Relaxed structures: Cmmm Nb5B6(010) on Fm-3m Cu(111)

6 cells of Nb5B6(010) on 11 of Cu(111), with [001] along [2-31]; the film is strained by +2.3% and −4.9% in the plane and +0.7% along its normal. The learned potential PET-MAD placed the film on the substrate, for up to three pairs of terminations. DFT then relaxed up to 6 Å on each side of the interface, with the rest of the substrate held and the rest of the film rigid, and the same atoms of each slab alone.

The interface (72 B, 66 Cu and 60 Nb atoms), relaxed in r2SCAN+rVV10:
198
Lattice="-1.262 6.5574 0 -8.8338 -2.1858 0 0 0 48" pbc="T T F"
Cu -7.571 -1.462 7.24
Cu -8.833 0.724 7.24
Cu -6.309 0.724 7.24
Cu -3.785 0.724 7.24
Cu -1.261 0.724 7.24
Cu -7.571 2.909 7.24
Cu -5.047 2.909 7.24
Cu -2.523 2.909 7.24
Cu -6.309 5.095 7.24
Cu -3.785 5.095 7.24
Cu -1.261 5.095 7.24
Cu -8.834 -0.734 9.268
Cu -6.31 -0.734 9.268
Cu -3.786 -0.734 9.268
Cu -7.572 1.452 9.268
Cu -5.048 1.452 9.268
Cu -2.524 1.452 9.268
Cu -8.834 3.638 9.268
Cu -6.31 3.638 9.268
Cu -3.786 3.638 9.268
Cu -1.262 3.638 9.268
Cu -2.524 5.824 9.268
Cu -8.829 -2.184 11.3
Cu -7.567 0.002 11.3
Cu -5.043 0.002 11.3
Cu -2.519 0.002 11.3
Cu -8.829 2.188 11.3
Cu -6.305 2.188 11.3
Cu -3.781 2.188 11.3
Cu -1.257 2.188 11.3
Cu -7.567 4.374 11.3
Cu -5.043 4.374 11.3
Cu -2.519 4.374 11.3
Cu -7.542 -1.461 13.327
Cu -1.248 0.714 13.338
Cu -7.569 2.901 13.347
Cu -5.022 2.901 13.331
Cu -2.498 2.913 13.335
Cu -8.816 0.741 13.366
Cu -6.308 0.741 13.376
Cu -3.793 0.722 13.358
Cu -6.287 5.104 13.352
Cu -3.777 5.116 13.375
Cu -1.269 5.106 13.359
Cu -8.787 -0.763 15.323
Cu -2.508 1.417 15.329
Cu -6.273 3.595 15.315
Cu -6.277 -0.718 15.387
Cu -8.838 3.614 15.364
Cu -3.743 3.63 15.351
Cu -1.246 3.675 15.412
Cu -3.779 -0.698 15.465
Cu -5.057 1.435 15.451
Cu -7.574 1.478 15.511
Cu -2.535 5.828 15.498
Cu -1.232 2.138 17.235
Cu -7.526 4.3 17.247
Cu -3.704 2.147 17.339
Cu -5.046 4.318 17.306
Cu -7.586 -0.073 17.423
Cu -10.005 4.348 17.465
Cu -2.55 4.297 17.569
Cu -6.212 2.187 17.654
Cu -5.068 -0.103 17.769
Cu -2.443 0.01 17.85
Cu -8.808 2.12 17.899
Nb -1.121 2.236 19.718
Nb -7.654 4.059 19.728
Nb -7.015 0.783 19.787
Nb -4.089 1.506 19.769
Nb -4.692 4.79 19.755
Nb -1.767 5.518 19.792
B -8.176 -1.222 20.624
B -5.226 -0.499 20.613
B -2.292 0.238 20.607
B -8.806 2.056 20.601
B -5.868 2.791 20.621
B -2.913 3.507 20.622
B -6.701 -0.864 21.53
B -3.758 -0.131 21.53
B -0.818 0.606 21.53
B -7.338 2.427 21.529
B -4.39 3.15 21.534
B -1.441 3.871 21.526
Nb -8.492 0.416 22.348
Nb -5.547 1.146 22.348
Nb -2.601 1.874 22.348
Nb -9.122 3.697 22.347
Nb -6.178 4.424 22.35
Nb -3.232 5.151 22.348
Nb -6.703 -0.859 24.219
Nb -3.758 -0.13 24.219
Nb -0.812 0.598 24.219
Nb -7.333 2.42 24.219
Nb -4.388 3.149 24.219
Nb -1.445 3.878 24.218
B -8.49 0.417 24.957
B -5.546 1.145 24.957
B -2.601 1.874 24.957
B -9.121 3.695 24.957
B -6.177 4.424 24.957
B -3.232 5.153 24.957
B -7.017 0.781 25.914
B -4.073 1.509 25.914
B -1.128 2.238 25.914
B -7.648 4.059 25.914
B -4.704 4.788 25.914
B -1.759 5.516 25.914
Nb -8.174 -1.223 26.824
Nb -5.23 -0.495 26.824
Nb -2.285 0.234 26.824
Nb -8.805 2.055 26.824
Nb -5.861 2.784 26.824
Nb -2.916 3.513 26.824
B -7.017 0.78 27.733
B -4.072 1.509 27.733
B -1.128 2.237 27.733
B -7.648 4.059 27.733
B -4.703 4.787 27.733
B -1.759 5.516 27.733
B -8.49 0.417 28.689
B -5.545 1.145 28.689
B -2.601 1.874 28.689
B -9.121 3.695 28.689
B -6.176 4.424 28.689
B -3.232 5.152 28.689
Nb -6.702 -0.859 29.437
Nb -3.757 -0.13 29.437
Nb -0.813 0.599 29.437
Nb -7.333 2.42 29.437
Nb -4.388 3.149 29.437
Nb -1.444 3.877 29.437
Nb -8.49 0.417 31.275
Nb -5.545 1.146 31.275
Nb -2.6 1.874 31.275
Nb -9.121 3.696 31.275
Nb -6.176 4.424 31.275
Nb -3.232 5.153 31.275
B -6.702 -0.858 32.047
B -3.758 -0.13 32.047
B -0.813 0.599 32.047
B -7.333 2.42 32.047
B -4.389 3.149 32.047
B -1.444 3.878 32.047
B -8.175 -1.222 33.064
B -5.23 -0.493 33.064
B -2.285 0.235 33.064
B -8.806 2.057 33.064
B -5.861 2.785 33.064
B -2.916 3.514 33.064
Nb -7.018 0.781 33.836
Nb -4.073 1.51 33.836
Nb -1.129 2.238 33.836
Nb -7.649 4.06 33.836
Nb -4.704 4.788 33.836
Nb -1.76 5.517 33.836
Nb -8.174 -1.222 35.674
Nb -5.23 -0.494 35.674
Nb -2.285 0.235 35.674
Nb -8.805 2.056 35.674
Nb -5.861 2.785 35.674
Nb -2.916 3.514 35.674
B -7.019 0.781 36.413
B -4.074 1.51 36.413
B -1.13 2.238 36.413
B -7.65 4.06 36.413
B -4.705 4.788 36.413
B -1.761 5.517 36.413
B -8.492 0.416 37.362
B -5.548 1.144 37.362
B -2.603 1.873 37.362
B -9.123 3.694 37.362
B -6.179 4.423 37.362
B -3.234 5.152 37.362
Nb -6.705 -0.861 38.273
Nb -3.76 -0.132 38.273
Nb -0.815 0.596 38.273
Nb -7.335 2.418 38.273
Nb -4.391 3.146 38.273
Nb -1.446 3.875 38.273
B -8.492 0.414 39.183
B -5.547 1.143 39.183
B -2.602 1.871 39.183
B -9.123 3.693 39.183
B -6.178 4.421 39.183
B -3.233 5.15 39.183
B -7.02 0.777 40.11
B -4.075 1.506 40.11
B -1.131 2.235 40.11
B -7.651 4.056 40.11
B -4.706 4.785 40.11
B -1.761 5.513 40.11
Nb -8.176 -1.223 40.839
Nb -5.231 -0.495 40.839
Nb -2.287 0.234 40.839
Nb -8.807 2.055 40.839
Nb -5.862 2.784 40.839
Nb -2.918 3.513 40.839

The strained slab of Cmmm Nb5B6(010) alone (72 B and 60 Nb atoms), relaxed in r2SCAN+rVV10:
132
Lattice="-1.262 6.5574 0 -8.8338 -2.1858 0 0 0 34.56" pbc="T T F"
Nb -6.999 0.777 6.741
Nb -4.054 1.506 6.742
Nb -1.109 2.234 6.741
Nb -7.63 4.056 6.741
Nb -4.685 4.784 6.742
Nb -1.74 5.513 6.741
B -8.155 -1.227 7.519
B -5.211 -0.498 7.519
B -2.266 0.23 7.519
B -8.786 2.052 7.519
B -5.842 2.781 7.519
B -2.897 3.509 7.519
B -6.683 -0.863 8.441
B -3.739 -0.134 8.441
B -0.794 0.595 8.441
B -7.314 2.416 8.441
B -4.37 3.145 8.441
B -1.425 3.873 8.441
Nb -8.471 0.412 9.264
Nb -5.526 1.141 9.264
Nb -2.582 1.87 9.264
Nb -9.102 3.691 9.264
Nb -6.157 4.42 9.264
Nb -3.213 5.148 9.264
Nb -6.683 -0.863 11.152
Nb -3.738 -0.134 11.152
Nb -0.794 0.595 11.152
Nb -7.314 2.416 11.152
Nb -4.369 3.145 11.152
Nb -1.425 3.873 11.152
B -8.471 0.413 11.886
B -5.526 1.141 11.886
B -2.582 1.87 11.886
B -9.102 3.691 11.886
B -6.157 4.42 11.886
B -3.213 5.149 11.886
B -6.998 0.777 12.843
B -4.053 1.505 12.843
B -1.109 2.234 12.843
B -7.629 4.055 12.843
B -4.684 4.784 12.843
B -1.74 5.513 12.843
Nb -8.155 -1.227 13.753
Nb -5.21 -0.499 13.753
Nb -2.266 0.23 13.753
Nb -8.786 2.051 13.753
Nb -5.841 2.78 13.753
Nb -2.897 3.509 13.753
B -6.998 0.776 14.662
B -4.053 1.505 14.662
B -1.108 2.233 14.662
B -7.629 4.055 14.662
B -4.684 4.784 14.662
B -1.739 5.512 14.662
B -8.47 0.413 15.618
B -5.526 1.141 15.618
B -2.581 1.87 15.618
B -9.101 3.691 15.618
B -6.157 4.42 15.618
B -3.212 5.148 15.618
Nb -6.683 -0.863 16.366
Nb -3.738 -0.134 16.366
Nb -0.793 0.595 16.366
Nb -7.314 2.416 16.366
Nb -4.369 3.145 16.366
Nb -1.424 3.873 16.366
Nb -8.47 0.413 18.204
Nb -5.526 1.142 18.204
Nb -2.581 1.87 18.204
Nb -9.101 3.692 18.204
Nb -6.157 4.42 18.204
Nb -3.212 5.149 18.204
B -6.683 -0.862 18.976
B -3.738 -0.134 18.976
B -0.794 0.595 18.976
B -7.314 2.416 18.976
B -4.369 3.145 18.976
B -1.425 3.874 18.976
B -8.155 -1.226 19.993
B -5.21 -0.497 19.993
B -2.266 0.231 19.993
B -8.786 2.053 19.993
B -5.841 2.781 19.993
B -2.897 3.51 19.993
Nb -6.998 0.777 20.765
Nb -4.054 1.506 20.765
Nb -1.109 2.234 20.765
Nb -7.629 4.056 20.765
Nb -4.685 4.784 20.765
Nb -1.74 5.513 20.765
Nb -8.155 -1.226 22.603
Nb -5.21 -0.498 22.603
Nb -2.266 0.231 22.603
Nb -8.786 2.052 22.603
Nb -5.841 2.781 22.603
Nb -2.897 3.51 22.603
B -7 0.777 23.342
B -4.055 1.506 23.342
B -1.11 2.234 23.342
B -7.631 4.056 23.342
B -4.686 4.784 23.342
B -1.741 5.513 23.342
B -8.473 0.412 24.291
B -5.529 1.14 24.291
B -2.584 1.869 24.291
B -9.104 3.69 24.291
B -6.16 4.419 24.291
B -3.215 5.148 24.291
Nb -6.685 -0.865 25.202
Nb -3.74 -0.136 25.202
Nb -0.796 0.592 25.202
Nb -7.316 2.414 25.202
Nb -4.372 3.142 25.202
Nb -1.427 3.871 25.202
B -8.472 0.41 26.112
B -5.528 1.139 26.112
B -2.583 1.867 26.112
B -9.103 3.689 26.112
B -6.159 4.417 26.112
B -3.214 5.146 26.112
B -7 0.773 27.039
B -4.056 1.502 27.039
B -1.111 2.231 27.039
B -7.631 4.052 27.039
B -4.687 4.781 27.039
B -1.742 5.509 27.039
Nb -8.157 -1.227 27.768
Nb -5.212 -0.499 27.768
Nb -2.268 0.23 27.768
Nb -8.788 2.051 27.768
Nb -5.843 2.78 27.768
Nb -2.898 3.509 27.768

The interface (72 B, 66 Cu and 60 Nb atoms), relaxed in r2SCAN+rVV10:
198
Lattice="-1.262 6.5574 0 -8.8338 -2.1858 0 0 0 48" pbc="T T F"
Cu -7.571 -1.462 7.25
Cu -8.833 0.724 7.25
Cu -6.309 0.724 7.25
Cu -3.785 0.724 7.25
Cu -1.261 0.724 7.25
Cu -7.571 2.909 7.25
Cu -5.047 2.909 7.25
Cu -2.523 2.909 7.25
Cu -6.309 5.095 7.25
Cu -3.785 5.095 7.25
Cu -1.261 5.095 7.25
Cu -8.834 -0.734 9.277
Cu -6.31 -0.734 9.277
Cu -3.786 -0.734 9.277
Cu -7.572 1.452 9.277
Cu -5.048 1.452 9.277
Cu -2.524 1.452 9.277
Cu -8.834 3.638 9.277
Cu -6.31 3.638 9.277
Cu -3.786 3.638 9.277
Cu -1.262 3.638 9.277
Cu -2.524 5.824 9.277
Cu -8.829 -2.184 11.309
Cu -7.567 0.002 11.309
Cu -5.043 0.002 11.309
Cu -2.519 0.002 11.309
Cu -8.829 2.188 11.309
Cu -6.305 2.188 11.309
Cu -3.781 2.188 11.309
Cu -1.257 2.188 11.309
Cu -7.567 4.374 11.309
Cu -5.043 4.374 11.309
Cu -2.519 4.374 11.309
Cu -6.292 0.709 13.349
Cu -3.751 0.717 13.335
Cu -7.538 2.906 13.34
Cu -1.232 5.08 13.342
Cu -7.555 -1.448 13.379
Cu -8.835 0.72 13.367
Cu -1.232 0.724 13.354
Cu -5.022 2.919 13.371
Cu -2.515 2.922 13.384
Cu -6.31 5.102 13.37
Cu -3.779 5.082 13.359
Cu -7.551 1.407 15.347
Cu -4.991 1.409 15.331
Cu -2.479 5.77 15.329
Cu -3.781 -0.77 15.387
Cu -2.477 1.448 15.383
Cu -8.778 3.613 15.351
Cu -6.278 3.657 15.409
Cu -8.813 -0.713 15.454
Cu -6.309 -0.739 15.507
Cu -1.261 3.609 15.471
Cu -3.775 3.652 15.513
Cu -6.265 2.121 17.246
Cu -2.464 -0.08 17.271
Cu -10.069 4.31 17.299
Cu -8.74 2.142 17.369
Cu -3.773 2.095 17.406
Cu -4.943 -0.039 17.495
Cu -7.564 4.283 17.536
Cu -1.251 2.07 17.719
Cu -2.408 4.361 17.687
Cu -7.468 -0.02 17.871
Cu -4.997 4.267 17.895
Nb -2.572 -0.423 19.743
Nb -6.135 2.12 19.728
Nb -8.445 -1.883 19.754
Nb -5.52 -1.147 19.797
Nb -9.104 1.397 19.778
Nb -3.192 2.86 19.787
B -7.306 0.124 20.569
B -4.356 0.851 20.591
B -1.406 1.577 20.58
B -7.928 3.398 20.589
B -4.986 4.132 20.564
B -2.047 4.862 20.584
B -8.771 -0.242 21.457
B -5.83 0.492 21.46
B -2.88 1.213 21.459
B -9.403 3.038 21.462
B -6.454 3.762 21.453
B -3.517 4.499 21.458
Nb -6.985 -1.523 22.402
Nb -4.036 -0.781 22.402
Nb -1.093 -0.06 22.402
Nb -7.611 1.768 22.401
Nb -4.671 2.485 22.401
Nb -1.725 3.22 22.403
B -8.77 -0.242 23.316
B -5.827 0.488 23.317
B -2.881 1.215 23.319
B -9.402 3.038 23.319
B -6.455 3.765 23.316
B -3.513 4.495 23.316
B -7.298 0.123 24.261
B -4.354 0.851 24.259
B -1.408 1.579 24.261
B -7.928 3.4 24.259
B -4.984 4.129 24.261
B -2.041 4.859 24.261
Nb -8.455 -1.881 25.021
Nb -5.51 -1.153 25.021
Nb -2.565 -0.424 25.021
Nb -9.086 1.397 25.021
Nb -6.141 2.126 25.021
Nb -3.196 2.855 25.021
Nb -7.298 0.123 26.858
Nb -4.353 0.852 26.858
Nb -1.408 1.58 26.858
Nb -7.929 3.402 26.858
Nb -4.984 4.13 26.858
Nb -2.039 4.859 26.858
B -8.455 -1.881 27.63
B -5.51 -1.152 27.63
B -2.566 -0.424 27.63
B -9.086 1.398 27.63
B -6.141 2.126 27.63
B -3.197 2.855 27.63
B -6.983 -1.516 28.647
B -4.038 -0.787 28.647
B -1.093 -0.059 28.647
B -7.614 1.763 28.647
B -4.669 2.491 28.647
B -1.724 3.22 28.647
Nb -8.771 -0.242 29.42
Nb -5.826 0.487 29.42
Nb -2.881 1.216 29.42
Nb -9.402 3.037 29.42
Nb -6.457 3.766 29.42
Nb -3.512 4.494 29.42
Nb -6.982 -1.516 31.257
Nb -4.038 -0.788 31.257
Nb -1.093 -0.059 31.257
Nb -7.613 1.762 31.257
Nb -4.669 2.491 31.257
Nb -1.724 3.219 31.257
B -8.771 -0.242 32.004
B -5.826 0.487 32.004
B -2.881 1.215 32.004
B -9.402 3.037 32.004
B -6.457 3.766 32.004
B -3.512 4.494 32.004
B -7.298 0.122 32.96
B -4.353 0.851 32.96
B -1.408 1.579 32.96
B -7.929 3.401 32.96
B -4.984 4.13 32.96
B -2.039 4.858 32.96
Nb -8.455 -1.882 33.871
Nb -5.51 -1.153 33.871
Nb -2.566 -0.424 33.871
Nb -9.086 1.397 33.871
Nb -6.141 2.126 33.871
Nb -3.196 2.854 33.871
B -7.297 0.122 34.78
B -4.353 0.85 34.78
B -1.408 1.579 34.78
B -7.928 3.4 34.78
B -4.984 4.129 34.78
B -2.039 4.858 34.78
B -8.77 -0.242 35.736
B -5.825 0.487 35.736
B -2.881 1.215 35.736
B -9.401 3.037 35.736
B -6.456 3.765 35.736
B -3.512 4.494 35.736
Nb -6.982 -1.516 36.472
Nb -4.037 -0.787 36.472
Nb -1.093 -0.059 36.472
Nb -7.613 1.763 36.472
Nb -4.668 2.491 36.472
Nb -1.724 3.22 36.472
Nb -8.769 -0.243 38.315
Nb -5.824 0.486 38.315
Nb -2.88 1.214 38.315
Nb -9.4 3.036 38.315
Nb -6.455 3.764 38.315
Nb -3.511 4.493 38.315
B -6.983 -1.518 39.102
B -4.039 -0.789 39.102
B -1.094 -0.06 39.102
B -7.614 1.761 39.102
B -4.67 2.49 39.102
B -1.725 3.218 39.102
B -8.456 -1.884 40.051
B -5.511 -1.156 40.051
B -2.567 -0.427 40.051
B -9.087 1.395 40.051
B -6.142 2.123 40.051
B -3.198 2.852 40.051
Nb -7.299 0.123 40.83
Nb -4.355 0.852 40.83
Nb -1.41 1.58 40.83
Nb -7.93 3.402 40.83
Nb -4.986 4.131 40.83
Nb -2.041 4.859 40.83

The strained slab of Cmmm Nb5B6(010) alone (72 B and 60 Nb atoms), relaxed in r2SCAN+rVV10:
132
Lattice="-1.262 6.5574 0 -8.8338 -2.1858 0 0 0 34.56" pbc="T T F"
Nb -8.423 -1.895 6.768
Nb -5.478 -1.167 6.768
Nb -2.534 -0.438 6.768
Nb -9.054 1.383 6.768
Nb -6.109 2.111 6.768
Nb -3.165 2.84 6.768
B -7.266 0.108 7.479
B -4.321 0.837 7.479
B -1.377 1.565 7.479
B -7.897 3.387 7.479
B -4.952 4.115 7.479
B -2.008 4.844 7.479
B -8.738 -0.256 8.384
B -5.794 0.472 8.384
B -2.849 1.201 8.384
B -9.369 3.022 8.383
B -6.425 3.751 8.383
B -3.48 4.48 8.383
Nb -6.951 -1.532 9.334
Nb -4.006 -0.803 9.334
Nb -1.061 -0.074 9.334
Nb -7.582 1.747 9.334
Nb -4.637 2.476 9.334
Nb -1.692 3.205 9.334
B -9.369 3.022 10.25
B -6.425 3.751 10.25
B -3.48 4.48 10.25
B -8.738 -0.256 10.25
B -5.794 0.472 10.25
B -2.849 1.201 10.25
B -7.266 0.108 11.19
B -4.321 0.837 11.19
B -1.377 1.565 11.19
B -7.897 3.387 11.19
B -4.952 4.115 11.19
B -2.008 4.844 11.19
Nb -8.423 -1.896 11.958
Nb -5.478 -1.167 11.958
Nb -2.534 -0.439 11.958
Nb -9.054 1.383 11.958
Nb -6.109 2.112 11.958
Nb -3.164 2.84 11.958
Nb -7.266 0.109 13.796
Nb -4.321 0.837 13.796
Nb -1.377 1.566 13.796
Nb -7.897 3.387 13.796
Nb -4.952 4.116 13.796
Nb -2.008 4.844 13.796
B -8.423 -1.895 14.568
B -5.479 -1.167 14.568
B -2.534 -0.438 14.568
B -9.054 1.383 14.568
B -6.109 2.112 14.568
B -3.165 2.841 14.568
B -6.951 -1.53 15.584
B -4.006 -0.802 15.584
B -1.062 -0.073 15.584
B -7.582 1.748 15.584
B -4.637 2.477 15.584
B -1.692 3.205 15.584
Nb -8.739 -0.256 16.357
Nb -5.794 0.473 16.357
Nb -2.849 1.201 16.357
Nb -9.37 3.023 16.357
Nb -6.425 3.751 16.357
Nb -3.481 4.48 16.357
Nb -6.95 -1.531 18.195
Nb -4.006 -0.802 18.195
Nb -1.061 -0.074 18.195
Nb -7.581 1.748 18.195
Nb -4.637 2.477 18.195
Nb -1.692 3.205 18.195
B -8.739 -0.256 18.942
B -5.794 0.472 18.942
B -2.849 1.201 18.942
B -9.37 3.023 18.942
B -6.425 3.751 18.942
B -3.48 4.48 18.942
B -7.266 0.108 19.898
B -4.321 0.836 19.898
B -1.377 1.565 19.898
B -7.897 3.386 19.898
B -4.952 4.115 19.898
B -2.008 4.844 19.898
Nb -8.423 -1.896 20.808
Nb -5.478 -1.167 20.808
Nb -2.534 -0.439 20.808
Nb -9.054 1.383 20.808
Nb -6.109 2.111 20.808
Nb -3.165 2.84 20.808
B -7.266 0.107 21.717
B -4.321 0.836 21.717
B -1.376 1.565 21.717
B -7.896 3.386 21.717
B -4.952 4.115 21.717
B -2.007 4.843 21.717
B -8.738 -0.256 22.674
B -5.794 0.472 22.674
B -2.849 1.201 22.674
B -9.369 3.022 22.674
B -6.425 3.751 22.674
B -3.48 4.48 22.674
Nb -6.95 -1.531 23.41
Nb -4.005 -0.802 23.41
Nb -1.061 -0.073 23.41
Nb -7.581 1.748 23.41
Nb -4.636 2.477 23.41
Nb -1.692 3.205 23.41
Nb -8.737 -0.257 25.253
Nb -5.792 0.471 25.253
Nb -2.848 1.2 25.253
Nb -9.368 3.021 25.253
Nb -6.423 3.75 25.253
Nb -3.479 4.479 25.253
B -6.951 -1.532 26.039
B -4.007 -0.803 26.039
B -1.062 -0.075 26.039
B -7.582 1.747 26.039
B -4.638 2.475 26.039
B -1.693 3.204 26.039
B -8.424 -1.899 26.988
B -5.479 -1.17 26.988
B -2.535 -0.441 26.988
B -9.055 1.38 26.988
B -6.11 2.109 26.988
B -3.166 2.837 26.988
Nb -7.268 0.109 27.767
Nb -4.323 0.838 27.767
Nb -1.378 1.566 27.767
Nb -7.898 3.388 27.767
Nb -4.954 4.116 27.767
Nb -2.009 4.845 27.767
